Relaxed structures from a DFT study of these cases:
- AsH3 adsorbed on bare Ge(100), with buckled dimers (p(2×2))
- the reaction AsH3 → AsH2* + H* on bare Ge(100), with buckled dimers (p(2×2))

They can include metastable forms and reference structures, such as a clean host or a free molecule. Learned potentials proposed many of the starting structures, and made any amorphous part.

A slab (AsGe56H19), relaxed in r2SCAN+rVV10 with the first 32 atoms held:
76
Lattice="11.3135 0 0 0 11.3135 0 0 0 27.5" pbc="T T F"
H 3.683 0.842 6.007
H 9.322 0.855 6
H 4.815 1.974 6.007
H 10.459 1.992 6
H 0.855 3.665 6
H 6.498 3.683 6.007
H 1.992 4.802 6
H 7.63 4.815 6.007
H 3.665 6.511 6
H 9.34 6.498 6.007
H 4.802 7.648 6
H 10.472 7.63 6.007
H 0.842 9.34 6.007
H 6.511 9.322 6
H 1.974 10.472 6.007
H 7.648 10.459 6
Ge 2.828 0 6.938
Ge 8.485 0 6.938
Ge 0 2.828 6.938
Ge 5.657 2.828 6.938
Ge 2.828 5.657 6.938
Ge 8.485 5.657 6.938
Ge 0 8.485 6.938
Ge 5.657 8.485 6.938
Ge 1.414 1.414 8.352
Ge 7.071 1.414 8.352
Ge 4.243 4.243 8.352
Ge 9.899 4.243 8.352
Ge 1.414 7.071 8.352
Ge 7.071 7.071 8.352
Ge 4.243 9.899 8.352
Ge 9.899 9.899 8.352
Ge 11.302 0.011 9.76
Ge 8.527 2.786 9.758
Ge 2.785 2.871 9.762
Ge 0.013 5.648 9.755
Ge 5.648 5.666 9.76
Ge 2.871 8.443 9.758
Ge 8.443 8.529 9.762
Ge 5.666 11.3 9.756
Ge 4.224 1.427 11.076
Ge 7.091 4.22 11.08
Ge 9.885 7.088 11.076
Ge 1.434 9.879 11.079
Ge 9.917 1.397 11.264
Ge 1.389 4.263 11.263
Ge 4.261 7.053 11.259
Ge 7.05 9.925 11.263
Ge 8.483 5.671 12.45
Ge 2.821 0.003 12.465
Ge 5.641 2.828 12.453
Ge 11.309 8.492 12.466
Ge 8.471 0.019 12.726
Ge 11.296 2.843 12.725
Ge 2.822 5.662 12.716
Ge 5.652 8.492 12.716
Ge 4.222 4.081 14.008
Ge 7.232 7.09 14.006
Ge 1.56 1.455 14.056
Ge 7.095 1.599 14.067
Ge 9.717 4.223 14.063
Ge 1.438 7.226 14.059
Ge 9.858 9.755 14.057
Ge 4.09 9.881 14.057
Ge 4.955 0.716 14.828
Ge 10.602 6.362 14.826
Ge 0.684 10.63 14.851
Ge 6.276 5.037 14.996
Ge 3.273 2.407 15.641
Ge 8.906 8.04 15.64
Ge 8.036 3.283 15.716
Ge 2.381 8.937 15.654
H 4.293 7.062 16.953
As 5.334 5.984 17.141
H 4.597 5.079 18.086
H 6.248 6.675 18.112

A slab (AsGe56H19), relaxed in r2SCAN+rVV10 with the first 32 atoms held:
76
Lattice="11.3135 0 0 0 11.3135 0 0 0 27.5" pbc="T T F"
H 3.683 0.842 6.007
H 9.322 0.855 6
H 4.815 1.974 6.007
H 10.459 1.992 6
H 0.855 3.665 6
H 6.498 3.683 6.007
H 1.992 4.802 6
H 7.63 4.815 6.007
H 3.665 6.511 6
H 9.34 6.498 6.007
H 4.802 7.648 6
H 10.472 7.63 6.007
H 0.842 9.34 6.007
H 6.511 9.322 6
H 1.974 10.472 6.007
H 7.648 10.459 6
Ge 2.828 0 6.938
Ge 8.485 0 6.938
Ge 0 2.828 6.938
Ge 5.657 2.828 6.938
Ge 2.828 5.657 6.938
Ge 8.485 5.657 6.938
Ge 0 8.485 6.938
Ge 5.657 8.485 6.938
Ge 1.414 1.414 8.352
Ge 7.071 1.414 8.352
Ge 4.243 4.243 8.352
Ge 9.899 4.243 8.352
Ge 1.414 7.071 8.352
Ge 7.071 7.071 8.352
Ge 4.243 9.899 8.352
Ge 9.899 9.899 8.352
Ge 11.299 0.009 9.756
Ge 8.528 2.787 9.763
Ge 2.786 2.871 9.758
Ge 0.011 5.646 9.761
Ge 5.647 5.671 9.756
Ge 2.87 8.443 9.763
Ge 8.443 8.528 9.758
Ge 5.666 11.305 9.759
Ge 4.221 1.435 11.079
Ge 7.088 4.229 11.077
Ge 9.88 7.092 11.079
Ge 1.428 9.883 11.078
Ge 9.925 1.394 11.264
Ge 1.396 4.261 11.264
Ge 4.262 7.046 11.264
Ge 7.053 9.918 11.259
Ge 5.669 2.829 12.451
Ge 8.491 5.655 12.465
Ge 0.002 8.481 12.466
Ge 2.828 11.302 12.453
Ge 0.018 2.815 12.727
Ge 2.841 5.64 12.727
Ge 5.661 8.481 12.716
Ge 8.49 11.309 12.716
Ge 7.089 1.578 14.006
Ge 4.079 9.882 14.007
Ge 1.596 1.436 14.068
Ge 4.22 4.061 14.067
Ge 9.753 4.203 14.057
Ge 7.224 7.094 14.058
Ge 1.454 7.218 14.057
Ge 9.877 9.746 14.059
Ge 6.36 4.945 14.827
Ge 0.711 10.611 14.83
Ge 10.629 6.342 14.852
Ge 5.036 0.621 14.998
Ge 8.038 3.251 15.64
Ge 2.406 8.933 15.641
Ge 3.279 2.379 15.722
Ge 8.934 8.037 15.657
H 7.069 9.901 16.874
As 6.016 10.96 17.115
H 6.76 0.532 18.072
H 5.132 10.226 18.082

A slab (AsGe56H19), relaxed in r2SCAN+rVV10 with the first 32 atoms held:
76
Lattice="11.3135 0 0 0 11.3135 0 0 0 27.5" pbc="T T F"
H 3.683 0.842 6.007
H 9.322 0.855 6
H 4.815 1.974 6.007
H 10.459 1.992 6
H 0.855 3.665 6
H 6.498 3.683 6.007
H 1.992 4.802 6
H 7.63 4.815 6.007
H 3.665 6.511 6
H 9.34 6.498 6.007
H 4.802 7.648 6
H 10.472 7.63 6.007
H 0.842 9.34 6.007
H 6.511 9.322 6
H 1.974 10.472 6.007
H 7.648 10.459 6
Ge 2.828 0 6.938
Ge 8.485 0 6.938
Ge 0 2.828 6.938
Ge 5.657 2.828 6.938
Ge 2.828 5.657 6.938
Ge 8.485 5.657 6.938
Ge 0 8.485 6.938
Ge 5.657 8.485 6.938
Ge 1.414 1.414 8.352
Ge 7.071 1.414 8.352
Ge 4.243 4.243 8.352
Ge 9.899 4.243 8.352
Ge 1.414 7.071 8.352
Ge 7.071 7.071 8.352
Ge 4.243 9.899 8.352
Ge 9.899 9.899 8.352
Ge 11.304 0.009 9.761
Ge 8.531 2.782 9.755
Ge 2.784 2.873 9.762
Ge 0.012 5.649 9.756
Ge 5.647 5.666 9.759
Ge 2.872 8.441 9.758
Ge 8.44 8.53 9.762
Ge 5.664 11.302 9.756
Ge 4.219 1.428 11.077
Ge 7.095 4.216 11.071
Ge 9.884 7.093 11.076
Ge 1.437 9.876 11.08
Ge 9.92 1.394 11.263
Ge 1.39 4.268 11.263
Ge 4.261 7.053 11.261
Ge 7.045 9.923 11.263
Ge 5.652 2.825 12.448
Ge 8.486 5.659 12.447
Ge 2.822 0.001 12.471
Ge 11.312 8.491 12.47
Ge 8.474 0.011 12.72
Ge 11.303 2.84 12.72
Ge 2.825 5.663 12.72
Ge 5.65 8.489 12.721
Ge 4.225 4.082 14.013
Ge 7.231 7.087 14.012
Ge 1.56 1.459 14.056
Ge 7.099 1.585 14.06
Ge 9.73 4.218 14.058
Ge 1.441 7.228 14.068
Ge 9.854 9.753 14.056
Ge 4.088 9.875 14.068
Ge 4.958 0.71 14.833
Ge 10.606 6.357 14.832
Ge 0.674 10.639 14.841
Ge 6.315 4.997 14.909
Ge 3.276 2.411 15.647
Ge 8.903 8.036 15.646
Ge 8.049 3.268 15.701
Ge 2.363 8.952 15.667
H 3.702 6.063 16.531
H 5.24 7.612 16.52
H 5.813 5.508 16.879
As 4.79 6.528 17.48

A slab (AsGe56H19), relaxed in r2SCAN+rVV10 with the first 32 atoms held:
76
Lattice="11.3135 0 0 0 11.3135 0 0 0 27.5" pbc="T T F"
H 3.683 0.842 6.007
H 9.322 0.855 6
H 4.815 1.974 6.007
H 10.459 1.992 6
H 0.855 3.665 6
H 6.498 3.683 6.007
H 1.992 4.802 6
H 7.63 4.815 6.007
H 3.665 6.511 6
H 9.34 6.498 6.007
H 4.802 7.648 6
H 10.472 7.63 6.007
H 0.842 9.34 6.007
H 6.511 9.322 6
H 1.974 10.472 6.007
H 7.648 10.459 6
Ge 2.828 0 6.938
Ge 8.485 0 6.938
Ge 0 2.828 6.938
Ge 5.657 2.828 6.938
Ge 2.828 5.657 6.938
Ge 8.485 5.657 6.938
Ge 0 8.485 6.938
Ge 5.657 8.485 6.938
Ge 1.414 1.414 8.352
Ge 7.071 1.414 8.352
Ge 4.243 4.243 8.352
Ge 9.899 4.243 8.352
Ge 1.414 7.071 8.352
Ge 7.071 7.071 8.352
Ge 4.243 9.899 8.352
Ge 9.899 9.899 8.352
Ge 11.305 0.011 9.757
Ge 8.529 2.784 9.762
Ge 2.785 2.872 9.758
Ge 0.009 5.648 9.759
Ge 5.646 5.665 9.757
Ge 2.873 8.441 9.762
Ge 8.439 8.531 9.756
Ge 5.666 11.304 9.761
Ge 4.219 1.436 11.081
Ge 7.086 4.22 11.078
Ge 9.874 7.095 11.072
Ge 1.436 9.884 11.078
Ge 9.923 1.39 11.264
Ge 1.396 4.261 11.26
Ge 4.267 7.048 11.264
Ge 7.051 9.92 11.264
Ge 5.657 2.823 12.471
Ge 8.483 5.654 12.452
Ge 0.002 8.487 12.451
Ge 2.833 11.312 12.471
Ge 0.006 2.824 12.719
Ge 2.833 5.651 12.719
Ge 5.668 8.476 12.723
Ge 8.495 11.303 12.723
Ge 9.74 4.224 14.016
Ge 1.435 7.232 14.016
Ge 1.569 1.44 14.067
Ge 7.113 1.561 14.059
Ge 4.218 4.088 14.067
Ge 7.243 7.099 14.064
Ge 9.873 9.729 14.063
Ge 4.097 9.859 14.058
Ge 4.978 0.68 14.847
Ge 6.366 4.959 14.835
Ge 0.7 10.605 14.834
Ge 10.662 6.31 14.915
Ge 8.066 3.277 15.648
Ge 2.382 8.906 15.649
Ge 3.289 2.369 15.669
Ge 8.926 8.045 15.707
H 0.332 3.783 16.58
H 1.876 5.326 16.582
H 11.081 5.891 16.95
As 0.79 4.868 17.535

A slab (AsGe56H19), relaxed in r2SCAN+rVV10 with the first 32 atoms held:
76
Lattice="11.3135 0 0 0 11.3135 0 0 0 27.5" pbc="T T F"
H 3.683 0.842 6.007
H 9.322 0.855 6
H 4.815 1.974 6.007
H 10.459 1.992 6
H 0.855 3.665 6
H 6.498 3.683 6.007
H 1.992 4.802 6
H 7.63 4.815 6.007
H 3.665 6.511 6
H 9.34 6.498 6.007
H 4.802 7.648 6
H 10.472 7.63 6.007
H 0.842 9.34 6.007
H 6.511 9.322 6
H 1.974 10.472 6.007
H 7.648 10.459 6
Ge 2.828 0 6.938
Ge 8.485 0 6.938
Ge 0 2.828 6.938
Ge 5.657 2.828 6.938
Ge 2.828 5.657 6.938
Ge 8.485 5.657 6.938
Ge 0 8.485 6.938
Ge 5.657 8.485 6.938
Ge 1.414 1.414 8.352
Ge 7.071 1.414 8.352
Ge 4.243 4.243 8.352
Ge 9.899 4.243 8.352
Ge 1.414 7.071 8.352
Ge 7.071 7.071 8.352
Ge 4.243 9.899 8.352
Ge 9.899 9.899 8.352
Ge 11.302 0.011 9.76
Ge 8.528 2.786 9.758
Ge 2.786 2.87 9.762
Ge 0.014 5.647 9.756
Ge 5.648 5.666 9.759
Ge 2.871 8.443 9.758
Ge 8.443 8.528 9.763
Ge 5.666 11.3 9.756
Ge 4.225 1.427 11.078
Ge 7.092 4.22 11.08
Ge 9.887 7.088 11.077
Ge 1.435 9.879 11.079
Ge 9.917 1.396 11.263
Ge 1.389 4.262 11.263
Ge 4.261 7.052 11.259
Ge 7.051 9.925 11.263
Ge 2.821 0.002 12.468
Ge 5.643 2.828 12.453
Ge 8.486 5.669 12.451
Ge -0.001 8.491 12.466
Ge 8.471 0.018 12.726
Ge 11.296 2.841 12.726
Ge 2.823 5.66 12.716
Ge 5.653 8.49 12.715
Ge 4.224 4.079 14.009
Ge 7.233 7.087 14.005
Ge 1.56 1.455 14.06
Ge 7.091 1.595 14.066
Ge 9.716 4.218 14.066
Ge 1.436 7.221 14.058
Ge 9.86 9.754 14.055
Ge 4.09 9.876 14.058
Ge 4.953 0.71 14.832
Ge 10.601 6.357 14.828
Ge 0.684 10.629 14.854
Ge 6.276 5.035 14.998
Ge 3.275 2.406 15.643
Ge 8.907 8.038 15.636
Ge 8.034 3.278 15.717
Ge 2.381 8.931 15.653
H 4.259 7.033 16.944
As 5.359 6.015 17.134
H 6.298 6.804 18
H 4.727 5.141 18.179

A slab (AsGe56H19), relaxed in r2SCAN+rVV10 with the first 32 atoms held:
76
Lattice="11.3135 0 0 0 11.3135 0 0 0 27.5" pbc="T T F"
H 3.683 0.842 6.007
H 9.322 0.855 6
H 4.815 1.974 6.007
H 10.459 1.992 6
H 0.855 3.665 6
H 6.498 3.683 6.007
H 1.992 4.802 6
H 7.63 4.815 6.007
H 3.665 6.511 6
H 9.34 6.498 6.007
H 4.802 7.648 6
H 10.472 7.63 6.007
H 0.842 9.34 6.007
H 6.511 9.322 6
H 1.974 10.472 6.007
H 7.648 10.459 6
Ge 2.828 0 6.938
Ge 8.485 0 6.938
Ge 0 2.828 6.938
Ge 5.657 2.828 6.938
Ge 2.828 5.657 6.938
Ge 8.485 5.657 6.938
Ge 0 8.485 6.938
Ge 5.657 8.485 6.938
Ge 1.414 1.414 8.352
Ge 7.071 1.414 8.352
Ge 4.243 4.243 8.352
Ge 9.899 4.243 8.352
Ge 1.414 7.071 8.352
Ge 7.071 7.071 8.352
Ge 4.243 9.899 8.352
Ge 9.899 9.899 8.352
Ge 11.304 0.009 9.761
Ge 8.531 2.782 9.756
Ge 2.784 2.873 9.762
Ge 0.012 5.649 9.757
Ge 5.648 5.666 9.76
Ge 2.871 8.441 9.758
Ge 8.44 8.53 9.762
Ge 5.664 11.303 9.757
Ge 4.221 1.431 11.079
Ge 7.096 4.218 11.072
Ge 9.885 7.094 11.076
Ge 1.436 9.877 11.081
Ge 9.919 1.394 11.263
Ge 1.391 4.267 11.265
Ge 4.26 7.052 11.261
Ge 7.046 9.923 11.264
Ge 8.488 5.66 12.449
Ge 2.824 0 12.471
Ge 5.654 2.829 12.453
Ge 11.31 8.491 12.471
Ge 8.474 0.01 12.722
Ge 11.303 2.838 12.721
Ge 2.825 5.662 12.723
Ge 5.649 8.488 12.72
Ge 4.222 4.081 14.022
Ge 7.23 7.086 14.012
Ge 1.558 1.452 14.056
Ge 7.098 1.585 14.063
Ge 9.728 4.215 14.061
Ge 1.437 7.226 14.066
Ge 9.852 9.75 14.06
Ge 4.088 9.874 14.067
Ge 4.957 0.708 14.834
Ge 10.602 6.356 14.833
Ge 0.674 10.632 14.843
Ge 6.312 5.001 14.915
Ge 3.272 2.403 15.648
Ge 8.898 8.034 15.649
Ge 8.046 3.268 15.706
Ge 2.363 8.946 15.667
H 3.819 6.08 16.55
H 5.351 7.63 16.607
H 5.93 5.521 16.916
As 4.893 6.516 17.528
